Relaxed crystal structures

HfO2 (P42/mnm), relaxed in r2SCAN+U:
{"group": "P4_2/mnm", "cell": {"a": 4.838, "c": 3.22}, "sites": [["Hf", "2a", 0, 0, 0], ["O", "4f", 0.3051, 0.3051, 0]]}

CsVO2 (P212121), relaxed in r2SCAN+U:
{"group": "P2_12_12_1", "cell": {"a": 6.104, "b": 6.105, "c": 8.267}, "sites": [["Cs", "4a", 0.072, 0.2426, 0.3704], ["V", "4a", 0.042, 0.2617, 0.8765], ["O", "4a", 0.0242, 0.0322, 0.7252], ["O", "4a", 0.1686, 0.724, 0.4581]]}
